Relaxed structures: amorphous SiO2/HfO2 with an oxide layer of 75% Gd and 25% Nb

Each slab has the added oxide between SiO2 below and HfO2 above. Learned potentials melted, quenched and relaxed it. DFT then relaxed only its middle, for up to 12 steps.

A slab (Gd6Hf24Nb2O110Si24), relaxed in r2SCAN:
166
Lattice="10.5 0 0 0 10.5 0 0 0 29" pbc="T T F"
O 3.533 9.895 5.029
O 1.272 0.677 5.118
O 3.287 2.171 5.085
O 3.229 7.18 5.379
O 9.991 2.781 5.472
Si 2.821 0.724 5.632
O 2.45 4.68 5.596
O 9.232 0.253 5.821
O 5.011 3.895 5.773
Si 0.002 1.269 5.879
O 7.404 2.807 5.929
Si 3.462 3.5 5.992
Si 3.416 8.642 6.06
Si 2.376 6.126 6.29
Si 8.826 3.444 6.4
O 8.62 5.064 6.499
O 0.836 6.633 6.452
Si 6.089 3.212 6.776
O 1.993 8.897 6.856
O 7.237 9.408 6.947
O 4.726 8.61 6.993
Si 8.752 9.887 7.121
O 3.221 0.674 7.239
O 6.768 6.92 7.193
O 9.786 8.64 7.293
O 0.48 1.343 7.439
Si 0.744 7.982 7.382
O 5.498 1.942 7.599
O 3.233 3.182 7.591
Si 7.53 5.58 7.615
Si 6.188 8.374 7.611
O 6.457 4.384 7.828
O 3.021 6.167 7.805
O 9.069 2.975 7.942
Si 3.953 1.817 8.14
O 8.807 0.345 8.44
Si 9.789 1.639 8.499
O 1.146 7.632 8.921
O 8.218 5.769 9.064
Si 2.467 6.708 9.246
O 6.115 8.626 9.193
O 3.825 1.5 9.673
O 10.373 1.754 10.009
O 3.633 7.408 10.09
O 1.946 5.541 10.196
O 10.096 4.546 10.458
Si 8.578 5.138 10.49
Si 6.209 9.061 10.737
O 5.558 0.049 11.002
Si 4.017 0.599 11.008
O 7.697 3.858 11.051
O 7.795 9.062 11.075
Si 0.979 4.853 11.252
O 2.904 10.024 11.28
Si 10.278 1.263 11.534
O 1.828 3.514 11.587
Si 4.146 7.116 11.645
O 10.017 10.18 11.64
O 8.383 6.216 11.654
O 5.488 8.051 11.747
O 4.623 5.593 11.843
O 3.813 1.825 12.147
Si 8.87 9.201 12.245
O 9.072 1.97 12.321
O 1.148 1.281 12.434
Si 8.068 3.23 12.506
Si 2.318 2.38 12.604
O 0.585 5.59 12.628
O 3.032 7.528 12.728
O 9.885 8.076 12.796
Gd 1.678 9.13 12.86
O 6.676 2.685 13.121
Gd 4.804 3.939 13.062
Hf 9.341 6.196 13.373
O 8.771 4.198 13.625
O 8.017 9.707 13.567
O 2.737 3.069 13.991
O 7.609 7.109 14.42
Gd 6.81 1.106 14.679
Si 7.305 8.67 14.717
O 2.414 10.138 14.67
O 5.881 9.388 14.854
O 0.251 1.605 15.001
O 4.877 4.422 15.193
O 9.95 6.052 15.41
O 0.134 8.935 15.363
O 4.847 1.508 15.485
Gd 10.151 3.606 15.754
Hf 3.533 3.041 15.932
Nb 0.908 0.163 15.951
O 8.044 2.121 16.059
O 8.105 9.003 16.095
Gd 4.114 9.904 16.145
Nb 9.511 7.666 16.411
O 1.799 4.168 16.455
Gd 6.229 5.636 16.666
O 2.466 1.4 16.756
O 5.143 7.339 17.293
O 2.219 9.436 17.305
O 10.26 0.466 17.498
O 8.105 6.704 17.512
O 3.99 3.594 17.84
O 9.384 3.585 17.785
O 6.546 3.738 17.845
Hf 7.841 2.257 18.042
O 10.418 7.975 17.995
O 2.799 6.792 18.137
O 4.509 0.186 18.247
Hf 2.339 4.818 18.328
O 7.67 0.215 18.525
Hf 2.521 1.113 18.764
Hf 1.747 8.339 18.812
O 1.445 2.863 18.997
Hf 4.639 7.139 19.229
O 0.785 5.445 19.279
O 6.165 5.756 19.296
Hf 9.646 10.499 19.383
Hf 5.231 3.648 19.474
Hf 7.815 7.011 19.477
O 1.19 10.242 19.514
Hf 5.905 0.021 19.596
Hf 10.226 3.853 19.583
O 6.237 8.469 19.593
O 6.392 2.016 19.674
O 9.158 1.924 19.879
O 3.738 5.203 19.915
O 3.768 1.984 20.023
O 8.759 5.321 20.05
O 3.433 8.672 19.951
O 8.872 8.754 20.017
O 4.953 0.1 21.614
O 10.204 0.091 21.628
O 4.953 3.598 21.614
O 10.206 3.592 21.63
O 4.955 7.099 21.61
O 10.206 7.094 21.631
O 2.426 0.094 21.809
O 7.678 0.104 21.821
O 2.428 3.598 21.812
O 7.68 3.6 21.819
O 2.425 7.097 21.808
O 7.682 7.102 21.82
Hf 3.545 1.847 22.095
Hf 8.796 1.85 22.115
Hf 3.544 5.349 22.095
Hf 8.797 5.35 22.115
Hf 3.544 8.847 22.093
Hf 8.796 8.853 22.113
Hf 0.964 0.093 23.208
Hf 6.205 0.102 23.203
Hf 0.965 3.594 23.21
Hf 6.206 3.601 23.202
Hf 0.964 7.095 23.209
Hf 6.206 7.102 23.199
O 2.115 1.844 23.627
O 10.173 1.844 23.583
O 4.915 1.854 23.571
O 7.356 1.854 23.637
O 2.112 5.348 23.627
O 10.169 5.343 23.588
O 4.913 5.354 23.569
O 7.353 5.352 23.632
O 2.113 8.842 23.627
O 4.913 8.852 23.567
O 7.353 8.853 23.633
O 10.169 8.851 23.587

A slab (Gd6Hf24Nb2O110Si24), relaxed in r2SCAN:
166
Lattice="10.5 0 0 0 10.5 0 0 0 29" pbc="T T F"
O 6.418 1.572 5.205
O 6.151 4.342 5.23
O 4.098 6.416 5.206
O 1.29 6.825 5.25
O 8.534 3.008 5.378
O 9.166 7.465 5.35
O 7.341 9.453 5.511
O 0.769 2.7 5.776
Si 6.956 3.012 5.774
O 10.021 4.987 5.839
Si 5.498 5.743 5.838
O 6.619 6.899 5.782
O 4.811 10.078 5.77
Si 2.75 7.057 5.945
Si 6.309 0.128 5.964
Si 10.364 6.546 5.98
Si 7.791 7.989 6.064
O 2.642 0.963 6.234
Si 9.867 3.431 6.185
O 2.774 8.665 6.176
Si 3.431 10.082 6.598
Si 2.055 2.389 6.733
O 3.116 3.634 6.753
O 5.06 5.32 7.344
O 2.64 6.227 7.338
O 6.863 2.955 7.407
O 6.517 0.387 7.549
O 10.346 6.828 7.591
Si 3.524 4.917 7.697
O 8.091 8.083 7.672
O 9.66 3.035 7.76
O 3.594 10.123 8.205
O 1.585 2.335 8.291
Si 6.589 1.735 8.434
Si 9.029 7.041 8.511
O 8.13 5.674 8.685
Si 0.095 2.409 8.987
O 5.109 1.602 9.159
O 3.374 4.657 9.277
Si 4.492 0.122 9.429
O 9.928 1.009 9.526
O 5.571 9.42 9.607
O 7.59 1.773 9.652
O 5.909 4.821 9.855
O 4.416 7.015 9.964
O 9.711 7.541 9.952
Si 7.301 5.58 10.079
Si 4.447 5.403 10.228
O 6.978 7.21 10.379
O 1.416 9.13 10.383
Si 8.607 0.861 10.518
O 0.302 3.161 10.461
Si 5.553 8.06 10.458
O 3.582 0.173 10.769
O 8.217 9.886 10.929
Si 0.434 7.973 10.953
O 8.131 5.05 11.289
O 1.426 6.731 11.403
Si 2.164 10.193 11.365
O 1.145 0.919 11.611
Si 1.085 2.522 11.788
O 2.595 3.086 11.798
O 4.225 5.139 11.779
O 8.543 1.699 11.977
O 5.56 8.424 12.009
Gd 7.944 8.285 12.368
O 10.296 8.551 12.375
Si 3.444 4.098 12.737
Si 1.278 6.163 12.92
O 2.444 9.585 12.855
Gd 8.852 4.014 12.993
O 10.279 5.704 13.14
O 6.184 0.701 13.206
O 0.345 2.808 13.205
Si 7.718 1.166 13.339
O 2.344 5.07 13.468
Gd 4.742 9.602 13.713
O 4.423 3.423 13.752
O 7.811 6.148 14.008
O 8.653 0.007 14.051
O 1.502 7.291 14.11
O 7.639 2.537 14.229
Hf 0.773 9.294 14.154
O 6.817 8.631 14.268
O 4.512 7.229 14.576
O 3.968 0.712 15.138
Nb 6.285 6.53 15.069
O 0.838 0.57 15.172
Gd 5.529 2.427 15.223
O 9.796 4.044 15.214
O 9.81 8.488 15.309
Gd 9.951 6.189 15.416
Nb 0.325 2.489 15.466
O 2.319 9.074 15.642
Hf 7.92 9.518 15.742
O 5.965 4.898 15.799
Hf 2.866 7.214 15.782
O 2.063 2.72 15.958
O 6.62 0.443 16.29
Hf 2.631 0.638 16.545
O 6.806 7.724 16.543
O 1.294 6.517 16.693
O 10.115 2.369 17.247
O 4.504 2.185 17.458
O 9.245 6.494 17.465
O 3.928 6.716 17.499
O 8.974 9.756 17.484
O 4.106 9.792 17.678
Gd 0.198 8.311 17.774
O 1.576 10.01 17.995
Hf 5.702 0.602 18.115
Hf 5.687 7.612 18.273
O 1.982 1.849 18.587
O 6.584 9.296 18.808
O 6.771 6.244 18.999
O 7.237 1.25 19.094
Hf 0.247 2.753 19.058
O 1.925 4.325 19.102
Hf 3.556 2.841 19.2
Hf 2.925 6.048 19.284
Hf 8.681 6.161 19.283
O 1.846 7.757 19.307
Hf 2.942 9.497 19.324
Hf 8.385 10.207 19.327
O 9.73 4.471 19.713
O 4.389 4.63 19.735
O 9.446 8.043 19.708
O 4.337 0.952 19.768
O 9.926 1.043 19.783
O 4.35 7.956 19.783
O 3.192 2.771 21.402
O 8.442 2.77 21.404
O 3.192 6.273 21.402
O 8.442 6.271 21.404
O 3.193 9.771 21.401
O 8.442 9.769 21.403
O 0.469 2.768 21.604
O 5.721 2.77 21.6
O 0.47 6.267 21.602
O 5.721 6.269 21.599
O 0.47 9.768 21.601
O 5.72 9.77 21.598
Hf 4.609 1.021 21.886
Hf 9.859 1.016 21.889
Hf 4.609 4.52 21.885
Hf 9.858 4.517 21.89
Hf 4.608 8.02 21.884
Hf 9.858 8.017 21.889
Hf 1.945 2.767 22.989
Hf 7.194 2.768 22.989
Hf 1.946 6.267 22.989
Hf 7.195 6.269 22.989
Hf 1.946 9.766 22.988
Hf 7.194 9.769 22.988
O 0.8 1.016 23.414
O 3.242 1.019 23.358
O 6.049 1.02 23.411
O 8.491 1.018 23.361
O 0.8 4.517 23.417
O 3.241 4.519 23.357
O 6.049 4.521 23.413
O 8.49 4.52 23.363
O 0.802 8.017 23.414
O 3.242 8.02 23.36
O 6.05 8.02 23.411
O 8.491 8.02 23.363

A slab (Gd6Hf24Nb2O110Si24), relaxed in r2SCAN:
166
Lattice="10.5 0 0 0 10.5 0 0 0 29" pbc="T T F"
O 2.559 4.74 5.121
O 4.433 6.752 5.135
O 5.259 4.156 5.191
O 10.474 4.151 5.458
Si 4.066 5.213 5.569
O 2.59 8.597 5.568
O 5.133 9.379 5.631
O 5.955 1.586 5.676
O 10.284 9.016 5.846
O 7.864 3.404 5.869
Si 4.122 8.143 5.974
Si 6.244 3.152 6.055
Si 1.242 4.993 6.073
O 0.971 6.608 6.104
O 7.634 10.082 6.132
Si 6.064 0.06 6.289
Si 1.165 8.214 6.275
Si 9.262 3.897 6.533
Si 8.955 9.348 6.771
O 3.843 5.244 7.168
O 9.126 5.378 7.175
O 8.441 7.936 7.345
O 5.896 3.523 7.601
O 1.379 4.453 7.624
O 4.256 7.725 7.572
O 9.848 2.943 7.747
O 5.434 0.229 7.789
O 1.408 8.662 7.808
O 6.817 6.023 7.949
Si 8.358 6.497 8.025
O 9.446 10.3 7.985
Si 3.867 6.323 8.362
Si 0.545 3.571 8.722
Si 6.134 4.733 8.662
O 2.403 6.532 9.017
Si 1.965 8.086 9.236
Si 5.773 0.488 9.356
O 4.851 5.516 9.366
O 7.409 0.711 9.531
O 8.937 6.722 9.488
Si 8.874 10.453 9.516
O 1.459 2.668 9.687
O 7.124 4.143 9.767
O 10.24 4.544 9.763
O 5.106 1.888 9.917
O 0.66 8.282 10.133
O 3.224 8.645 10.05
O 9.808 0.964 10.37
O 8.78 9.082 10.43
O 5.367 9.825 10.357
Si 9.708 7.729 10.47
Gd 7.43 2.795 11.337
Si 1.629 2.949 11.291
Si 10.317 5.067 11.291
Si 4.236 9.07 11.289
Si 4.626 2.256 11.448
O 3.04 2.302 11.623
O 1.305 4.501 11.727
O 10.073 6.639 11.654
O 5.141 3.748 11.916
Si 10.076 0.873 11.999
O 9.093 4.299 12.077
O 3.267 10.132 12.081
O 0.522 2.209 12.24
O 4.982 8.074 12.289
O 5.633 1.396 12.377
O 0.557 10.156 12.388
O 8.646 1.113 12.685
Si 2.043 10.132 13.151
O 7.276 3.502 13.596
Si 8.48 4.609 13.633
O 7.959 6.141 13.733
Nb 4.868 3.888 13.966
O 3.028 3.831 14.064
O 2.112 8.806 14.074
O 2.1 0.851 14.211
Gd 6.114 7.45 14.187
Gd 6.806 1.103 14.279
O 9.75 4.473 14.633
O 5.208 5.54 14.616
Gd 1.19 2.881 14.739
O 8.988 9.081 14.858
O 6.007 9.636 15.07
O 5.24 2.514 15.23
Gd 9.381 6.817 15.506
O 8.253 1.224 15.886
Hf 2.126 9.459 15.938
O 0.595 0.329 16.209
O 7.401 7.267 16.205
O 4.073 8.086 16.15
O 0.68 7.969 16.3
Si 5.028 9.426 16.333
Nb 9.315 10.219 16.267
O 3.9 0.086 16.432
O 1.516 3.126 16.778
Gd 4.212 2.233 17.516
O 9.109 8.938 17.786
O 5.758 8.983 17.755
O 6.095 3.623 17.88
O 9.388 6.37 17.928
O 6.031 1.03 18.02
O 9.256 3.513 18.023
O 2.311 8.912 17.997
O 2.305 6.346 18.128
O 9.319 0.978 18.158
O 5.701 6.41 18.198
Hf 7.47 7.507 18.204
O 2.273 1.206 18.263
Hf 0.517 2.262 18.284
Hf 4 7.538 18.346
Hf 0.625 7.578 18.322
Hf 7.589 2.376 18.434
O 3.895 3.852 19.18
Hf 5.773 4.837 19.477
Hf 9.306 4.925 19.508
O 0.726 3.78 19.567
Hf 2.344 4.985 19.634
Hf 9.242 10.12 19.648
Hf 2.357 10.288 19.604
Hf 5.781 10.256 19.575
O 0.469 9.026 19.686
O 4.112 8.978 19.72
O 7.472 8.995 19.679
O 7.561 3.754 19.91
O 7.633 6.242 19.886
O 4.117 0.971 20.047
O 0.5 6.277 20.015
O 0.514 1.022 20.074
O 7.565 1.039 20.068
O 4.018 6.269 20.068
O 2.302 5.11 21.685
O 5.803 5.111 21.685
O 9.304 5.11 21.684
O 2.303 10.359 21.686
O 5.802 10.36 21.686
O 9.305 10.36 21.687
O 2.303 2.385 21.878
O 5.803 2.386 21.881
O 9.301 2.386 21.878
O 2.302 7.637 21.877
O 5.803 7.637 21.88
O 9.302 7.636 21.878
Hf 0.551 1.271 22.168
Hf 4.052 1.27 22.169
Hf 7.552 1.271 22.17
Hf 0.552 6.521 22.167
Hf 4.052 6.522 22.167
Hf 7.552 6.522 22.168
Hf 2.303 3.857 23.268
Hf 5.803 3.857 23.268
Hf 9.303 3.857 23.268
Hf 2.303 9.106 23.269
Hf 5.803 9.107 23.27
Hf 9.304 9.107 23.27
O 0.551 5.151 23.641
O 4.052 5.151 23.641
O 7.554 5.15 23.641
O 0.553 10.401 23.644
O 4.053 10.4 23.645
O 7.552 10.399 23.643
O 0.552 2.71 23.691
O 4.053 2.71 23.694
O 7.552 2.709 23.697
O 0.553 7.959 23.693
O 4.052 7.959 23.693
O 7.553 7.958 23.695

A slab (Gd6Hf24Nb2O110Si24), relaxed in r2SCAN:
166
Lattice="10.5 0 0 0 10.5 0 0 0 29" pbc="T T F"
O 8.712 0.802 5.063
O 3.571 0.845 5.23
O 0.924 1.578 5.178
O 3.072 6.178 5.219
O 9.361 3.34 5.305
O 2.744 3.464 5.319
O 8.337 8.736 5.504
O 6.132 10.405 5.461
Si 9.87 1.815 5.642
O 0.664 5.128 5.626
Si 2.43 1.911 5.747
O 8.807 6.131 5.714
O 4.128 8.732 5.689
Si 7.721 10.218 5.806
Si 2.249 4.91 5.867
Si 9.651 4.77 6.049
Si 4.583 10.281 5.988
Si 3.612 7.319 6.275
Si 8.448 7.494 6.545
O 9.931 1.533 7.246
O 4.711 6.505 7.153
O 7.008 7.413 7.239
O 2.352 7.602 7.285
O 2.51 1.845 7.374
O 7.852 10.403 7.419
O 2.392 4.998 7.492
O 4.439 0.126 7.591
O 9.295 4.494 7.621
O 9.434 7.773 7.823
O 7.606 2.42 7.915
O 6.715 4.896 8.003
Si 6.062 6.389 8.013
Si 8.604 1.15 8.1
Si 2.115 6.365 8.323
Si 3.667 1.329 8.392
Si 7.96 3.932 8.374
O 4.771 2.489 8.769
O 0.623 6.282 8.902
Si 10.023 7.412 9.245
O 5.837 6.938 9.513
O 2.796 0.762 9.61
O 9.002 1.036 9.667
O 2.941 6.252 9.801
O 8.415 4.007 9.878
O 0.172 8.695 9.916
O 8.837 6.746 10.155
Si 4.96 2.492 10.458
O 5.279 0.991 11.02
Si 2.358 1.493 10.999
O 0.751 1.69 11.024
O 6.154 3.437 11.031
Si 5.562 7.487 10.978
O 3.424 2.759 11.067
O 4.853 8.949 11.073
Si 9.582 1.354 11.164
Si 7.758 3.764 11.304
Si 2.98 6.275 11.454
Si 8.463 6.681 11.728
O 4.58 6.48 11.787
O 6.995 7.559 11.821
O 8.668 2.544 11.874
Gd 0.567 9.133 11.9
Si 4.55 10.328 11.917
O 2.89 0.25 12.011
O 9.527 0.119 12.142
O 7.995 5.147 12.115
O 2.073 7.451 12.091
O 2.516 5.029 12.469
O 9.678 7.341 12.565
O 5.16 10.189 13.393
O 1.749 2.629 13.46
Si 2.655 3.973 13.769
Gd 6.559 8.491 13.982
Gd 1.144 6.695 14.088
O 4.111 3.452 14.203
O 0.695 9.691 14.331
O 7.713 6.662 14.445
Hf 1.35 1.192 14.729
O 8.16 9.585 14.798
O 1.909 4.802 14.986
O 3.071 0.24 15.07
O 2.666 7.716 15.06
O 9.92 1.137 15.412
Gd 4.683 1.764 15.435
O 9.676 4.204 15.352
O 10.003 7.517 15.587
Nb 9.754 9.409 15.587
O 7.23 4.191 15.834
Nb 8.478 5.711 15.817
O 6.819 1.385 15.903
O 5.55 8.314 15.879
Hf 3.69 9.008 16.005
Hf 8.524 2.54 16.052
O 1.767 2.023 16.504
Gd 1.009 4.458 17.123
O 7.372 6.421 17.35
O 4.544 0.063 17.362
O 9.726 5.711 17.473
O 9.722 10.018 17.507
O 4.847 2.658 17.602
O 10.055 2.626 17.663
O 3.84 8.27 17.83
O 7.589 2.623 17.851
Gd 6.194 4.466 17.869
O 4.839 6.132 17.855
Hf 6.024 7.875 17.933
O 7.083 9.648 17.873
Hf 0.819 0.924 18.016
Hf 6.306 0.982 18.04
O 1.648 9.455 17.951
O 1.696 6.609 18.074
O 2.582 4.298 18.746
Si 1.326 8.03 18.763
O 2.472 1.118 19.154
Hf 3.47 6.193 19.226
Hf 3.669 9.77 19.233
Hf 3.719 2.761 19.299
Hf 8.896 6.119 19.252
Hf 8.646 9.666 19.281
Hf 8.928 2.825 19.377
O 7.784 7.834 19.407
O 7.727 4.552 19.47
O 10.36 8.037 19.518
O 7.748 0.939 19.565
O 5.022 0.959 19.73
O 10.292 1.005 19.728
O 4.886 4.427 19.797
O 10.251 4.464 19.765
O 5.132 8.191 19.775
O 2.468 8.072 19.928
O 3.879 2.736 21.379
O 9.134 2.754 21.378
O 3.885 6.225 21.385
O 9.137 6.253 21.377
O 3.878 9.748 21.388
O 9.131 9.742 21.386
O 1.156 2.747 21.58
O 6.408 2.745 21.566
O 1.164 6.248 21.577
O 6.41 6.241 21.568
O 1.157 9.744 21.593
O 6.403 9.746 21.582
Hf 0.045 0.997 21.871
Hf 5.287 0.996 21.868
Hf 0.044 4.5 21.864
Hf 5.288 4.491 21.863
Hf 0.044 7.994 21.875
Hf 5.296 7.99 21.866
Hf 2.628 2.743 22.967
Hf 7.872 2.749 22.959
Hf 2.627 6.239 22.969
Hf 7.878 6.245 22.959
Hf 2.629 9.743 22.976
Hf 7.875 9.746 22.967
O 3.918 0.996 23.345
O 9.164 1.003 23.333
O 3.918 4.482 23.339
O 9.165 4.503 23.329
O 3.92 7.987 23.333
O 9.167 7.995 23.342
O 1.477 0.997 23.401
O 6.725 1.002 23.392
O 1.475 4.497 23.397
O 6.723 4.496 23.388
O 1.479 7.989 23.406
O 6.729 7.992 23.39

A slab (Gd6Hf24Nb2O110Si24), relaxed in r2SCAN:
166
Lattice="10.5 0 0 0 10.5 0 0 0 29" pbc="T T F"
O 4.519 5.859 5.028
O 4.384 8.617 5.13
O 6.736 7.377 5.167
O 4.951 3.143 5.363
O 8.844 5.83 5.505
O 5.227 0.574 5.565
Si 5.155 7.275 5.551
O 8.979 3.137 5.704
O 2.621 10.382 5.817
O 0.638 4.596 5.962
Si 4.517 4.554 6.019
Si 4.161 9.939 6.036
Si 8.043 7.101 6.102
O 8.569 0.456 6.21
Si 9.541 4.578 6.221
O 9.036 8.365 6.164
O 1.422 2.11 6.272
Si 5.426 1.963 6.38
Si 8.461 1.982 6.726
O 3.075 4.313 6.712
Si 1.624 3.633 6.826
Si 1.598 0.597 6.852
O 6.899 2.22 6.945
Si 9.264 9.726 7
O 0.322 10.137 7.045
O 5.689 4.797 7.126
O 5.017 7.252 7.177
O 7.51 6.721 7.599
O 4.508 1.939 7.733
O 4.37 9.854 7.676
O 9.303 4.631 7.854
Si 6.006 6.187 7.898
O 9.339 2.092 8.107
O 2.257 0.732 8.331
O 1.1 3.578 8.379
Si 3.866 0.668 8.517
O 8.564 9.489 8.468
Si 10.008 3.449 8.739
O 5.639 5.988 9.461
Si 8.731 10.088 9.941
O 4.199 0.829 10.068
O 9.949 0.613 10.191
O 7.317 0.341 10.283
O 9.919 3.287 10.335
Si 5.064 6.285 10.938
O 4.596 7.859 10.962
O 8.874 8.918 11.083
Si 10.017 1.901 11.227
O 3.991 5.178 11.509
Si 4.313 1.253 11.617
Si 7.23 0.975 11.769
O 5.837 1.695 12.004
O 8.554 1.84 12.033
O 3.457 2.571 12.021
O 6.301 6.277 11.999
O 0.641 1.709 12.3
Si 4.142 8.671 12.317
O 4.171 10.307 12.368
Si 3.496 4.093 12.649
O 2.729 8.102 12.667
Si 8.631 9.127 12.67
O 7.35 10.189 12.838
O 7.114 3.953 13.008
O 2.036 4.519 13.308
Si 6.537 7.138 13.31
O 8.061 7.746 13.309
O 5.381 8.307 13.442
O 9.885 9.588 13.527
O 9.867 3.566 13.72
O 4.509 4.098 13.918
Gd 1.311 8.493 14.15
O 1.895 0.058 14.411
Gd 10.495 1.208 14.386
Nb 7.96 3.432 14.433
O 10.369 6.511 14.499
Nb 0.614 4.674 14.615
O 6.68 6.4 14.744
O 7.93 1.537 14.85
Gd 6.255 10.436 15.108
O 4.737 1.73 15.214
Si 4.877 3.335 15.323
O 3.069 6.861 15.272
Hf 8.545 6.815 15.632
O 6.402 3.809 15.725
O 8.869 4.768 15.728
O 0.925 3.074 15.762
O 7.669 8.795 15.993
Gd 2.823 0.723 16.209
Gd 5.055 6.26 16.299
O 3.943 4.073 16.439
O 1.116 8.144 16.437
O 4.545 9.734 16.42
O 0.413 0.34 16.546
O 1.225 5.421 16.523
Si 2.065 6.835 16.528
O 7.765 6.442 17.355
Hf 0.784 3.623 17.828
O 3.064 7.07 17.824
Gd 7.756 4.062 17.902
Hf 0.368 9.511 17.911
O 2.514 2.228 18.019
O 9.548 2.541 17.973
O 5.724 7.677 18.018
O 9.574 7.898 18.031
O 5.633 5.083 18.068
Hf 7.645 8.711 18.051
O 2.446 9.944 18.144
O 5.732 2.508 18.151
Hf 4.346 9.149 18.395
O 6.244 10.139 18.534
O 8.905 10.288 18.49
Hf 4.116 3.767 18.564
O 9.984 4.988 18.558
O 2.213 4.66 18.842
Hf 9.516 1.378 19.591
Hf 5.983 6.328 19.65
Hf 9.364 6.514 19.566
O 0.612 0.009 19.714
Hf 2.365 1.029 19.679
Hf 5.852 1.276 19.654
Hf 2.609 6.381 19.739
O 4.168 0.05 19.842
O 7.659 5.245 19.813
O 0.766 7.324 20.042
O 7.646 7.81 19.993
O 7.684 2.173 20.092
O 0.745 2.517 20.054
O 4.286 5.22 20.065
O 4.152 7.797 20.086
O 4.131 2.488 20.17
O 2.447 6.55 21.748
O 9.439 6.547 21.748
O 2.451 1.294 21.772
O 5.943 1.292 21.774
O 9.438 1.292 21.774
O 5.941 6.545 21.752
O 2.45 9.077 21.946
O 5.952 9.075 21.949
O 9.447 9.075 21.947
O 2.447 3.82 21.957
O 5.943 3.818 21.968
O 9.444 3.817 21.963
Hf 0.698 7.96 22.226
Hf 4.199 7.958 22.227
Hf 7.698 7.957 22.23
Hf 0.696 2.706 22.255
Hf 4.195 2.702 22.26
Hf 7.692 2.704 22.261
Hf 2.451 0.036 23.35
Hf 2.447 5.298 23.337
Hf 5.943 5.298 23.344
Hf 9.445 5.298 23.339
Hf 5.95 0.036 23.353
Hf 9.448 0.036 23.352
O 0.697 1.331 23.725
O 4.197 1.33 23.734
O 7.692 1.332 23.735
O 0.694 6.59 23.698
O 4.193 6.59 23.705
O 7.692 6.59 23.706
O 4.192 4.148 23.78
O 0.697 4.151 23.773
O 7.695 4.151 23.778
O 0.699 9.388 23.764
O 4.201 9.386 23.764
O 7.702 9.387 23.769
